Relaxed structures from a DFT study of interstitial B at the (114)[1-10] symmetric tilt grain boundary in C11b WSi2

They can include metastable forms and reference structures, such as a clean host or a free molecule. Learned potentials proposed many of the starting structures, and made any amorphous part.

A periodic cell (BSi96W48), relaxed in r2SCAN with the first 24 atoms held:
145
Lattice="6.8128 -5.9878 0 6.8128 5.9878 0 0 0 24.0096" pbc="T T T"
Si 7.663 -3.423 0.211
Si 5.392 2.565 0.211
Si 9.934 2.565 0.211
W 2.41 -1.005 0.593
W 6.952 -1.005 0.593
W 11.494 -1.005 0.593
Si 2.732 1.498 1.086
Si 7.274 1.498 1.086
Si 11.815 1.498 1.086
Si 4.811 -1.777 1.706
Si 9.353 -1.777 1.706
Si 7.082 4.211 1.706
Si 1.899 0.114 22.129
Si 6.441 0.114 22.129
Si 10.982 0.114 22.129
Si 6.487 -2.533 22.416
Si 4.215 3.455 22.416
Si 8.757 3.455 22.416
W 6.388 -5.093 22.952
W 4.117 0.895 22.952
W 8.659 0.895 22.952
Si 4.546 -1.522 23.356
Si 9.088 -1.522 23.356
Si 6.817 4.466 23.356
W 7.206 -5.242 2.113
W 4.934 0.746 2.115
W 9.476 0.746 2.115
Si 7.106 -2.686 2.589
Si 4.835 3.302 2.591
Si 9.377 3.302 2.591
Si 2.62 -0.102 3.07
Si 7.162 -0.102 3.07
Si 11.704 -0.103 3.069
W 4.872 -3.527 3.566
W 9.414 -3.527 3.567
W 7.143 2.46 3.567
Si 4.885 -0.943 4.095
Si 9.429 -0.943 4.096
Si 7.156 5.044 4.095
Si 7.148 -4.381 4.538
Si 4.877 1.608 4.543
Si 9.419 1.608 4.543
W 2.618 -1.814 5.061
W 7.158 -1.811 5.061
W 4.887 4.174 5.058
Si 2.612 0.749 5.556
Si 11.696 0.744 5.551
Si 7.155 0.751 5.556
Si 4.884 -2.668 6.029
Si 9.43 -2.663 6.035
Si 7.155 3.319 6.031
W 0.343 -0.096 6.519
W 4.886 -0.093 6.528
W 9.43 -0.091 6.528
Si 7.151 -3.532 7.022
Si 9.426 2.477 7.049
Si 4.885 2.478 7.051
Si 2.61 -0.932 7.532
Si 7.158 -0.931 7.525
Si 11.694 -0.937 7.536
W 2.607 1.617 8.023
W 7.162 1.614 8.024
W 11.716 1.616 8.025
Si 4.864 -1.788 8.493
Si 9.409 -1.784 8.511
Si 7.129 4.201 8.5
Si 7.186 -5.246 8.958
Si 4.906 0.753 8.965
Si 9.452 0.753 8.964
W 7.119 -2.642 9.501
W 4.838 3.322 9.479
W 9.389 3.33 9.486
Si 2.649 -0.128 10.131
Si 7.214 -0.086 10.128
Si 11.749 -0.146 10.144
Si 4.754 -3.549 10.402
Si 9.394 -3.474 10.422
Si 7.121 2.523 10.408
W 5.008 -0.973 10.902
W 9.529 -0.91 10.934
W 7.253 5.047 10.919
Si 6.847 -4.571 11.345
Si 4.521 1.451 11.33
Si 9.038 1.497 11.354
B 6.374 -2.584 11.591
Si 3.633 -2.555 12.239
Si 5.942 3.427 12.208
Si 8.363 -2.54 12.316
W 2.086 1.02 12.641
W 6.609 1.04 12.632
W 11.119 1.011 12.65
Si 1.793 -1.486 13.106
Si 10.905 -1.491 13.101
Si 6.381 -1.407 13.194
Si 6.519 -4.217 13.716
Si 4.258 1.801 13.699
Si 8.777 1.786 13.715
W 4.157 -0.73 14.121
W 8.711 -0.734 14.135
W 6.414 5.252 14.114
Si 4.229 -3.291 14.604
Si 8.781 -3.309 14.636
Si 6.501 2.701 14.613
Si 1.917 0.105 15.096
Si 6.469 0.141 15.127
Si 11.008 0.11 15.103
W 6.475 -2.455 15.571
W 4.204 3.534 15.586
W 8.744 3.538 15.587
Si 6.465 -5.042 16.116
Si 4.192 0.955 16.111
Si 8.742 0.958 16.118
Si 4.201 -1.605 16.557
Si 8.745 -1.606 16.566
Si 6.473 4.383 16.56
W 8.734 -4.175 17.08
W 6.466 1.816 17.081
W 11.008 1.816 17.075
Si 1.928 -0.752 17.577
Si 6.467 -0.752 17.58
Si 11.01 -0.752 17.578
Si 6.468 -3.328 18.055
Si 4.198 2.661 18.057
Si 8.739 2.664 18.056
W 4.196 0.088 18.54
W 8.738 0.088 18.543
W 13.279 0.088 18.54
Si 4.195 -2.485 19.07
Si 8.738 -2.486 19.073
Si 6.466 3.505 19.073
Si 1.928 0.926 19.554
Si 6.471 0.928 19.554
Si 11.013 0.928 19.552
W 1.924 -1.625 20.038
W 6.465 -1.625 20.036
W 11.007 -1.625 20.038
Si 6.481 -4.22 20.526
Si 4.21 1.767 20.526
Si 8.752 1.768 20.527
Si 4.178 -0.765 20.986
Si 8.72 -0.764 20.986
Si 6.449 5.223 20.987
W 4.233 -3.345 21.504
W 8.775 -3.345 21.505
W 6.503 2.643 21.505

A periodic cell (BSi96W48), relaxed in r2SCAN with the first 24 atoms held:
145
Lattice="6.8128 -5.9878 0 6.8128 5.9878 0 0 0 24.0096" pbc="T T T"
Si 7.663 -3.423 0.211
Si 5.392 2.565 0.211
Si 9.934 2.565 0.211
W 2.41 -1.005 0.593
W 6.952 -1.005 0.593
W 11.494 -1.005 0.593
Si 2.732 1.498 1.086
Si 7.274 1.498 1.086
Si 11.815 1.498 1.086
Si 4.811 -1.777 1.706
Si 9.353 -1.777 1.706
Si 7.082 4.211 1.706
Si 1.899 0.114 22.129
Si 6.441 0.114 22.129
Si 10.982 0.114 22.129
Si 6.487 -2.533 22.416
Si 4.215 3.455 22.416
Si 8.757 3.455 22.416
W 6.388 -5.093 22.952
W 4.117 0.895 22.952
W 8.659 0.895 22.952
Si 4.546 -1.522 23.356
Si 9.088 -1.522 23.356
Si 6.817 4.466 23.356
W 7.196 -5.239 2.11
W 4.925 0.75 2.111
W 9.468 0.75 2.111
Si 7.097 -2.681 2.584
Si 4.827 3.308 2.589
Si 9.369 3.308 2.588
Si 2.608 -0.096 3.068
Si 7.15 -0.095 3.064
Si 11.691 -0.097 3.067
W 4.858 -3.52 3.563
W 9.4 -3.52 3.565
W 7.129 2.469 3.565
Si 4.868 -0.931 4.09
Si 9.411 -0.933 4.091
Si 7.139 5.055 4.093
Si 7.129 -4.373 4.532
Si 4.858 1.621 4.538
Si 9.401 1.62 4.538
W 7.137 -1.801 5.043
W 2.597 -1.798 5.054
W 4.865 4.188 5.055
Si 7.131 0.768 5.544
Si 11.672 0.759 5.548
Si 2.588 0.763 5.554
Si 4.858 -2.652 6.02
Si 9.403 -2.651 6.026
Si 7.13 3.344 6.025
W 0.315 -0.078 6.525
W 4.862 -0.072 6.518
W 9.4 -0.076 6.523
Si 7.122 -3.511 7.005
Si 9.402 2.504 7.043
Si 4.851 2.502 7.05
Si 2.578 -0.911 7.529
Si 7.126 -0.921 7.486
Si 11.665 -0.921 7.53
W 2.574 1.637 8.019
W 11.669 1.629 8.007
W 7.126 1.654 8.003
Si 4.831 -1.767 8.477
Si 9.386 -1.771 8.493
Si 7.107 4.234 8.517
Si 7.133 -5.213 8.969
Si 4.845 0.776 8.955
Si 9.417 0.789 8.956
W 7.085 -2.627 9.447
W 4.808 3.348 9.495
W 9.373 3.365 9.481
Si 7.149 -0.019 9.933
Si 2.589 -0.108 10.13
Si 11.679 -0.121 10.104
Si 4.834 -3.489 10.388
Si 9.349 -3.452 10.425
Si 7.128 2.557 10.405
W 4.999 -0.92 10.886
W 9.356 -0.887 10.926
W 7.175 5.108 10.96
Si 6.853 -4.411 11.337
Si 4.528 1.489 11.345
B 7.11 -1.492 11.416
Si 9.122 1.575 11.355
Si 3.748 -2.556 12.241
Si 5.954 3.387 12.243
Si 8.487 -2.548 12.471
W 6.717 0.949 12.562
W 2.105 1.024 12.635
W 11.277 1.003 12.564
Si 1.835 -1.51 13.07
Si 10.921 -1.485 13.096
Si 6.368 -1.529 13.241
Si 6.578 -4.252 13.73
Si 8.838 1.749 13.725
Si 4.279 1.77 13.712
W 4.186 -0.764 14.123
W 6.459 5.226 14.135
W 8.757 -0.739 14.222
Si 4.267 -3.324 14.608
Si 6.547 2.668 14.597
Si 8.83 -3.342 14.698
Si 1.94 0.073 15.098
Si 6.497 0.111 15.11
Si 11.046 0.086 15.1
W 6.508 -2.479 15.585
W 4.247 3.507 15.595
W 8.778 3.516 15.572
Si 6.493 -5.065 16.123
Si 4.221 0.928 16.119
Si 8.769 0.94 16.136
Si 4.229 -1.627 16.563
Si 8.778 -1.622 16.603
Si 6.505 4.359 16.57
W 8.759 -4.196 17.096
W 6.486 1.798 17.073
W 11.037 1.799 17.076
Si 1.95 -0.771 17.581
Si 6.49 -0.767 17.588
Si 11.037 -0.766 17.585
Si 6.49 -3.349 18.074
Si 4.221 2.647 18.064
Si 8.761 2.649 18.056
W 4.214 0.073 18.541
W 13.3 0.073 18.546
W 8.757 0.076 18.555
Si 4.211 -2.498 19.074
Si 8.755 -2.5 19.085
Si 6.483 3.49 19.076
Si 1.944 0.911 19.564
Si 6.486 0.918 19.555
Si 11.027 0.917 19.557
W 1.936 -1.635 20.037
W 6.477 -1.633 20.039
W 11.02 -1.634 20.04
Si 6.49 -4.229 20.532
Si 4.221 1.76 20.53
Si 8.762 1.761 20.531
Si 4.187 -0.771 20.989
Si 8.728 -0.77 20.993
Si 6.458 5.217 20.99
W 8.781 -3.351 21.508
W 4.24 -3.349 21.505
W 6.51 2.639 21.504

A periodic cell (BSi96W48), relaxed in r2SCAN with the first 24 atoms held:
145
Lattice="6.8128 -5.9878 0 6.8128 5.9878 0 0 0 24.0096" pbc="T T T"
Si 7.663 -3.423 0.211
Si 5.392 2.565 0.211
Si 9.934 2.565 0.211
W 2.41 -1.005 0.593
W 6.952 -1.005 0.593
W 11.494 -1.005 0.593
Si 2.732 1.498 1.086
Si 7.274 1.498 1.086
Si 11.815 1.498 1.086
Si 4.811 -1.777 1.706
Si 9.353 -1.777 1.706
Si 7.082 4.211 1.706
Si 1.899 0.114 22.129
Si 6.441 0.114 22.129
Si 10.982 0.114 22.129
Si 6.487 -2.533 22.416
Si 4.215 3.455 22.416
Si 8.757 3.455 22.416
W 6.388 -5.093 22.952
W 4.117 0.895 22.952
W 8.659 0.895 22.952
Si 4.546 -1.522 23.356
Si 9.088 -1.522 23.356
Si 6.817 4.466 23.356
W 7.203 -5.248 2.109
W 4.932 0.741 2.112
W 9.474 0.741 2.113
Si 7.103 -2.693 2.584
Si 4.833 3.295 2.588
Si 9.375 3.296 2.588
Si 2.617 -0.111 3.067
Si 7.159 -0.111 3.066
Si 11.701 -0.112 3.066
W 4.868 -3.538 3.561
W 9.411 -3.537 3.563
W 7.14 2.451 3.564
Si 4.881 -0.955 4.091
Si 9.425 -0.955 4.092
Si 7.153 5.032 4.092
Si 7.144 -4.398 4.529
Si 4.873 1.595 4.538
Si 9.415 1.595 4.54
W 7.155 -1.829 5.048
W 2.613 -1.828 5.054
W 4.883 4.159 5.054
Si 7.15 0.733 5.548
Si 11.688 0.73 5.549
Si 2.608 0.731 5.551
Si 4.879 -2.683 6.025
Si 9.423 -2.685 6.026
Si 7.151 3.301 6.027
W 0.339 -0.118 6.517
W 4.88 -0.11 6.517
W 9.42 -0.114 6.524
Si 7.149 -3.566 6.996
Si 4.879 2.457 7.046
Si 9.422 2.456 7.044
Si 2.604 -0.953 7.533
Si 7.143 -0.955 7.509
Si 11.694 -0.96 7.527
W 2.612 1.591 8.021
W 7.154 1.593 8.016
W 11.698 1.583 8.008
Si 4.847 -1.802 8.489
Si 9.402 -1.816 8.488
Si 7.13 4.179 8.499
Si 7.184 -5.264 8.966
Si 4.902 0.724 8.957
Si 9.445 0.728 8.963
W 7.089 -2.707 9.417
W 4.834 3.299 9.483
W 9.386 3.303 9.476
Si 11.7 -0.191 10.114
Si 2.676 -0.146 10.146
Si 7.205 -0.116 10.096
Si 4.815 -3.512 10.384
Si 9.39 -3.492 10.422
Si 7.126 2.489 10.405
W 5.036 -0.963 10.924
W 9.463 -0.98 10.94
W 7.284 5.016 10.924
Si 4.527 1.44 11.331
Si 9.044 1.451 11.34
Si 6.623 -4.712 11.39
Si 7.526 -2.533 11.754
Si 3.651 -2.548 12.184
Si 5.961 3.414 12.212
B 9.278 -2.545 12.638
W 6.608 1.022 12.644
W 2.037 1.157 12.64
W 11.11 1.034 12.654
Si 10.957 -1.456 13.117
Si 1.838 -1.434 13.095
Si 6.335 -1.41 13.26
Si 6.499 -4.158 13.721
Si 4.255 1.847 13.712
Si 8.787 1.82 13.701
W 4.141 -0.697 14.105
W 8.731 -0.717 14.131
W 6.448 5.29 14.112
Si 4.219 -3.266 14.613
Si 8.753 -3.255 14.644
Si 6.511 2.725 14.622
Si 1.916 0.144 15.096
Si 11.017 0.132 15.112
Si 6.484 0.161 15.136
W 6.471 -2.427 15.598
W 4.224 3.554 15.622
W 8.75 3.56 15.58
Si 6.468 -5.016 16.116
Si 4.193 0.979 16.116
Si 8.757 0.975 16.115
Si 4.198 -1.579 16.559
Si 8.751 -1.587 16.578
Si 6.484 4.405 16.565
W 8.738 -4.154 17.085
W 6.473 1.831 17.084
W 11.014 1.837 17.079
Si 1.93 -0.733 17.577
Si 6.47 -0.735 17.589
Si 11.017 -0.731 17.587
Si 6.47 -3.313 18.068
Si 4.203 2.679 18.066
Si 8.744 2.68 18.056
W 4.198 0.103 18.541
W 8.742 0.104 18.544
W 13.285 0.104 18.544
Si 4.198 -2.471 19.073
Si 8.742 -2.471 19.078
Si 6.47 3.517 19.075
Si 1.931 0.938 19.557
Si 6.473 0.938 19.557
Si 11.015 0.939 19.556
W 1.926 -1.615 20.039
W 6.467 -1.614 20.041
W 11.01 -1.615 20.043
Si 6.483 -4.214 20.529
Si 4.212 1.774 20.529
Si 8.754 1.775 20.528
Si 4.18 -0.758 20.987
Si 8.722 -0.758 20.988
Si 6.452 5.23 20.988
W 4.234 -3.339 21.505
W 8.775 -3.34 21.507
W 6.505 2.648 21.506

A periodic cell (BSi96W48), relaxed in r2SCAN with the first 24 atoms held:
145
Lattice="6.8128 -5.9878 0 6.8128 5.9878 0 0 0 24.0096" pbc="T T T"
Si 7.663 -3.423 0.211
Si 5.392 2.565 0.211
Si 9.934 2.565 0.211
W 2.41 -1.005 0.593
W 6.952 -1.005 0.593
W 11.494 -1.005 0.593
Si 2.732 1.498 1.086
Si 7.274 1.498 1.086
Si 11.815 1.498 1.086
Si 4.811 -1.777 1.706
Si 9.353 -1.777 1.706
Si 7.082 4.211 1.706
Si 1.899 0.114 22.129
Si 6.441 0.114 22.129
Si 10.982 0.114 22.129
Si 6.487 -2.533 22.416
Si 4.215 3.455 22.416
Si 8.757 3.455 22.416
W 6.388 -5.093 22.952
W 4.117 0.895 22.952
W 8.659 0.895 22.952
Si 4.546 -1.522 23.356
Si 9.088 -1.522 23.356
Si 6.817 4.466 23.356
W 7.203 -5.245 2.118
W 4.931 0.746 2.127
W 9.472 0.746 2.121
Si 7.102 -2.695 2.571
Si 4.833 3.3 2.589
Si 9.373 3.302 2.588
Si 2.617 -0.105 3.068
Si 7.16 -0.104 3.06
Si 11.703 -0.105 3.063
W 4.87 -3.528 3.567
W 9.41 -3.528 3.575
W 7.138 2.459 3.583
Si 4.88 -0.937 4.104
Si 9.43 -0.942 4.088
Si 7.152 5.041 4.095
Si 7.148 -4.388 4.533
Si 4.869 1.604 4.547
Si 9.418 1.61 4.536
W 7.15 -1.82 5.04
W 2.609 -1.812 5.067
W 4.883 4.168 5.068
Si 11.703 0.745 5.545
Si 7.15 0.753 5.549
Si 2.611 0.744 5.561
Si 4.871 -2.678 6.005
Si 9.431 -2.677 6.022
Si 7.147 3.319 6.045
W 0.332 -0.097 6.527
W 9.439 -0.085 6.521
W 4.891 -0.096 6.567
Si 7.124 -3.532 7.03
Si 9.394 2.465 7.049
Si 4.874 2.494 7.057
Si 7.326 -1.036 7.377
Si 2.571 -0.918 7.534
Si 11.692 -0.936 7.535
W 2.579 1.627 8.025
W 11.691 1.61 8.017
W 7.128 1.567 8.061
Si 4.701 -1.917 8.434
Si 9.427 -1.771 8.531
Si 7.117 4.205 8.522
B 6.088 -0.475 8.817
Si 7.156 -5.227 8.977
Si 9.444 0.755 8.984
Si 4.7 0.931 9.046
W 7.095 -2.607 9.432
W 9.365 3.329 9.476
W 4.835 3.354 9.492
Si 11.756 -0.095 10.139
Si 2.63 -0.13 10.167
Si 4.849 -3.468 10.428
Si 9.35 -3.439 10.438
Si 7.319 -0.094 10.448
Si 7.12 2.532 10.443
W 4.996 -0.908 10.879
W 7.235 5.084 10.937
W 9.563 -0.909 10.955
Si 6.821 -4.449 11.348
Si 4.477 1.511 11.415
Si 9.115 1.551 11.376
Si 5.963 3.451 12.246
Si 3.737 -2.518 12.256
Si 8.294 -2.515 12.314
W 2.082 1.044 12.63
W 11.201 1.036 12.616
W 6.582 1.044 12.659
Si 1.818 -1.48 13.089
Si 6.363 -1.484 13.091
Si 10.909 -1.471 13.122
Si 6.541 -4.177 13.712
Si 4.245 1.802 13.748
Si 8.781 1.803 13.719
W 4.168 -0.72 14.113
W 8.706 -0.716 14.14
W 6.427 5.269 14.124
Si 4.241 -3.286 14.618
Si 8.781 -3.286 14.64
Si 6.505 2.715 14.631
Si 1.926 0.115 15.091
Si 6.471 0.117 15.105
Si 11.011 0.122 15.098
W 6.478 -2.444 15.587
W 4.206 3.546 15.593
W 8.752 3.546 15.58
Si 6.47 -5.03 16.114
Si 4.199 0.956 16.124
Si 8.741 0.961 16.12
Si 4.207 -1.598 16.56
Si 8.747 -1.594 16.571
Si 6.478 4.394 16.566
W 8.74 -4.168 17.079
W 6.467 1.822 17.084
W 11.009 1.822 17.076
Si 1.93 -0.745 17.577
Si 6.47 -0.744 17.581
Si 11.014 -0.742 17.581
Si 6.471 -3.319 18.056
Si 4.2 2.669 18.061
Si 8.742 2.67 18.057
W 4.197 0.093 18.543
W 8.739 0.094 18.546
W 13.282 0.094 18.543
Si 4.198 -2.48 19.072
Si 8.74 -2.481 19.075
Si 6.469 3.508 19.074
Si 1.93 0.93 19.556
Si 6.472 0.931 19.556
Si 11.014 0.931 19.554
W 1.925 -1.621 20.039
W 6.467 -1.622 20.04
W 11.008 -1.621 20.04
Si 6.482 -4.218 20.527
Si 4.211 1.77 20.528
Si 8.754 1.771 20.527
Si 4.18 -0.763 20.988
Si 8.722 -0.762 20.988
Si 6.451 5.226 20.987
W 4.233 -3.343 21.506
W 8.775 -3.344 21.507
W 6.504 2.644 21.508

A periodic cell (BSi96W48), relaxed in r2SCAN with the first 24 atoms held:
145
Lattice="6.8128 -5.9878 0 6.8128 5.9878 0 0 0 24.0096" pbc="T T T"
Si 7.663 -3.423 0.211
Si 5.392 2.565 0.211
Si 9.934 2.565 0.211
W 2.41 -1.005 0.593
W 6.952 -1.005 0.593
W 11.494 -1.005 0.593
Si 2.732 1.498 1.086
Si 7.274 1.498 1.086
Si 11.815 1.498 1.086
Si 4.811 -1.777 1.706
Si 9.353 -1.777 1.706
Si 7.082 4.211 1.706
Si 1.899 0.114 22.129
Si 6.441 0.114 22.129
Si 10.982 0.114 22.129
Si 6.487 -2.533 22.416
Si 4.215 3.455 22.416
Si 8.757 3.455 22.416
W 6.388 -5.093 22.952
W 4.117 0.895 22.952
W 8.659 0.895 22.952
Si 4.546 -1.522 23.356
Si 9.088 -1.522 23.356
Si 6.817 4.466 23.356
W 7.214 -5.234 2.113
W 4.942 0.754 2.113
W 9.484 0.754 2.113
Si 7.112 -2.676 2.592
Si 4.842 3.312 2.59
Si 9.383 3.31 2.591
Si 2.63 -0.094 3.068
Si 7.171 -0.092 3.071
Si 11.714 -0.091 3.071
W 4.882 -3.515 3.568
W 9.425 -3.516 3.564
W 7.153 2.472 3.567
Si 4.899 -0.93 4.096
Si 9.44 -0.927 4.095
Si 7.17 5.061 4.096
Si 7.16 -4.362 4.543
Si 4.891 1.623 4.541
Si 9.431 1.624 4.544
W 2.632 -1.796 5.056
W 7.172 -1.794 5.059
W 4.905 4.195 5.052
Si 2.629 0.768 5.545
Si 7.168 0.77 5.558
Si 11.713 0.772 5.559
Si 4.901 -2.645 6.04
Si 9.445 -2.638 6.024
Si 7.174 3.346 6.033
W 0.366 -0.065 6.527
W 4.904 -0.074 6.53
W 9.446 -0.065 6.523
Si 4.912 2.51 7.036
Si 7.177 -3.48 7.053
Si 9.447 2.501 7.056
Si 2.635 -0.918 7.515
Si 7.176 -0.908 7.535
Si 11.722 -0.891 7.529
W 2.642 1.643 7.987
W 7.179 1.641 8.021
W 11.728 1.649 8.038
Si 4.898 -1.758 8.526
Si 9.443 -1.746 8.491
Si 7.176 4.251 8.506
Si 4.924 0.792 8.948
Si 7.203 -5.194 8.978
Si 9.469 0.783 8.974
W 4.905 3.389 9.448
W 7.163 -2.631 9.496
W 9.412 3.364 9.502
Si 2.66 -0.088 10.008
Si 7.187 -0.112 10.115
Si 11.755 -0.089 10.171
Si 4.901 -3.446 10.418
Si 9.507 -3.445 10.35
Si 7.149 2.573 10.398
W 9.516 -0.892 10.917
W 4.934 -0.855 10.967
W 7.28 5.133 10.991
Si 9.031 1.519 11.35
Si 4.734 1.626 11.271
Si 6.915 -4.384 11.396
Si 3.653 -2.575 12.18
Si 8.375 -2.615 12.229
Si 6.03 3.439 12.276
W 2.553 0.954 12.361
W 6.715 1.03 12.611
W 11.047 1.002 12.687
Si 6.384 -1.502 13.041
B 0.695 0.364 13.02
Si 1.805 -1.499 13.117
Si 10.872 -1.531 13.067
Si 6.276 -4.138 13.726
Si 4.402 1.813 13.687
Si 8.812 1.751 13.738
W 4.16 -0.756 14.108
W 8.682 -0.777 14.121
W 6.294 5.17 14.191
Si 4.16 -3.293 14.632
Si 8.812 -3.34 14.571
Si 6.539 2.648 14.639
Si 1.922 0.097 15.036
Si 6.454 0.068 15.081
Si 10.938 0.091 15.117
W 6.472 -2.493 15.562
W 4.185 3.491 15.594
W 8.728 3.531 15.601
Si 6.419 -5.075 16.139
Si 4.191 0.925 16.099
Si 8.711 0.923 16.126
Si 4.194 -1.624 16.568
Si 8.73 -1.636 16.553
Si 6.459 4.342 16.609
W 8.713 -4.205 17.036
W 6.457 1.786 17.08
W 10.979 1.797 17.087
Si 1.911 -0.764 17.574
Si 6.459 -0.776 17.574
Si 10.99 -0.775 17.587
Si 6.453 -3.346 18.051
Si 4.184 2.639 18.053
Si 8.726 2.647 18.064
W 4.187 0.075 18.535
W 8.725 0.066 18.542
W 13.265 0.072 18.55
Si 4.185 -2.499 19.076
Si 8.728 -2.505 19.065
Si 6.454 3.483 19.082
Si 1.92 0.914 19.546
Si 6.462 0.909 19.557
Si 10.999 0.912 19.56
W 1.915 -1.634 20.036
W 6.458 -1.639 20.032
W 10.998 -1.64 20.037
Si 6.475 -4.229 20.528
Si 4.203 1.757 20.527
Si 8.745 1.758 20.53
Si 4.173 -0.772 20.986
Si 8.714 -0.775 20.988
Si 6.443 5.215 20.992
W 4.228 -3.351 21.506
W 8.771 -3.351 21.5
W 6.499 2.635 21.507

A slab (BSi96W48), relaxed in r2SCAN with the first 24 atoms held:
145
Lattice="6.8128 -5.9878 0 6.8128 5.9878 0 0 0 37.21" pbc="T T F"
Si 1.984 0.124 16.901
Si 6.526 0.124 16.901
Si 11.068 0.124 16.901
Si 6.538 -2.527 17.208
Si 4.267 3.461 17.208
Si 8.809 3.461 17.208
W 6.48 -5.102 17.763
W 4.209 0.886 17.763
W 8.751 0.886 17.763
Si 4.564 -1.54 18.155
Si 9.106 -1.54 18.155
Si 6.835 4.448 18.155
Si 7.688 -3.392 19.041
Si 5.416 2.596 19.041
Si 9.958 2.596 19.041
W 2.389 -0.975 19.374
W 6.931 -0.975 19.374
W 11.473 -0.975 19.374
Si 2.749 1.519 19.88
Si 7.291 1.519 19.88
Si 11.833 1.519 19.88
Si 4.812 -1.76 20.519
Si 9.355 -1.76 20.519
Si 7.083 4.228 20.519
Si 6.553 -5.511 6.497
Si 4.282 0.476 6.497
Si 8.824 0.476 6.497
W 2.011 0.801 7.522
W 6.553 0.801 7.522
W 11.095 0.801 7.522
Si 1.989 -1.67 7.927
Si 6.531 -1.67 7.927
Si 11.073 -1.67 7.927
Si 6.546 -4.018 8.268
Si 4.275 1.97 8.268
Si 8.817 1.97 8.268
W 4.268 -0.77 8.923
W 8.81 -0.77 8.923
W 6.539 5.218 8.923
Si 4.272 -3.314 9.294
Si 8.814 -3.314 9.294
Si 6.543 2.674 9.294
Si 1.999 0.069 9.887
Si 6.54 0.069 9.887
Si 11.082 0.069 9.887
W 6.542 -2.485 10.414
W 4.271 3.503 10.414
W 8.813 3.503 10.414
Si 6.541 -5.044 10.833
Si 4.27 0.944 10.833
Si 8.812 0.944 10.833
Si 4.27 -1.641 11.351
Si 8.812 -1.641 11.351
Si 6.541 4.347 11.351
W 8.813 -4.191 11.864
W 6.542 1.796 11.864
W 11.084 1.796 11.864
Si 1.999 -0.769 12.36
Si 6.541 -0.769 12.36
Si 11.083 -0.769 12.36
Si 6.541 -3.347 12.845
Si 4.271 2.641 12.845
Si 8.812 2.641 12.845
W 4.27 0.079 13.334
W 8.812 0.079 13.334
W 13.353 0.079 13.334
Si 4.269 -2.494 13.858
Si 8.811 -2.494 13.858
Si 6.54 3.494 13.858
Si 2 0.923 14.329
Si 6.542 0.923 14.329
Si 11.084 0.923 14.329
W 1.998 -1.63 14.841
W 6.54 -1.629 14.841
W 11.082 -1.629 14.841
Si 6.549 -4.224 15.323
Si 4.278 1.764 15.323
Si 8.82 1.764 15.323
Si 4.258 -0.766 15.773
Si 8.8 -0.766 15.773
Si 6.529 5.222 15.773
W 4.295 -3.345 16.299
W 8.837 -3.345 16.299
W 6.566 2.642 16.299
W 7.21 -5.218 20.927
W 4.94 0.77 20.922
W 9.481 0.768 20.926
Si 7.106 -2.661 21.407
Si 4.833 3.33 21.407
Si 9.376 3.327 21.402
Si 2.623 -0.072 21.881
Si 7.169 -0.078 21.877
Si 11.708 -0.077 21.882
W 4.873 -3.504 22.37
W 9.415 -3.501 22.378
W 7.143 2.485 22.369
Si 4.892 -0.919 22.905
Si 9.43 -0.913 22.925
Si 7.157 5.079 22.922
Si 7.147 -4.352 23.371
Si 4.876 1.635 23.357
Si 9.422 1.634 23.361
W 2.622 -1.783 23.85
W 7.162 -1.785 23.865
W 4.888 4.202 23.869
Si 2.613 0.786 24.39
Si 7.161 0.777 24.365
Si 11.695 0.774 24.383
Si 4.894 -2.643 24.845
Si 7.162 3.356 24.838
Si 9.421 -2.637 24.863
W 4.892 -0.066 25.336
W 0.339 -0.06 25.362
W 9.427 -0.067 25.365
Si 9.447 2.496 25.847
Si 7.161 -3.5 25.881
Si 4.887 2.499 25.851
Si 2.611 -0.921 26.335
Si 7.182 -0.932 26.369
Si 11.682 -0.912 26.402
W 2.618 1.644 26.833
W 11.697 1.646 26.802
W 7.171 1.658 26.776
Si 4.89 -1.801 27.319
Si 7.117 4.192 27.321
Si 9.42 -1.758 27.392
Si 5.089 0.707 27.738
Si 7.106 -5.143 27.945
Si 9.435 0.82 27.91
W 9.439 3.39 28.243
W 7.122 -2.614 28.309
W 4.856 3.293 28.305
Si 2.432 -0.109 28.757
Si 7.177 0.161 28.971
Si 11.68 0.181 29.029
B 3.822 1.31 29.121
Si 4.818 -3.459 29.33
Si 7.265 2.481 29.301
Si 9.261 -3.342 29.452
W 4.869 -0.928 29.666
W 9.404 -0.948 29.746
W 7.102 4.912 29.71
Si 2.579 -1.365 30.735
Si 11.652 -1.416 30.723
Si 7.095 -1.302 30.757
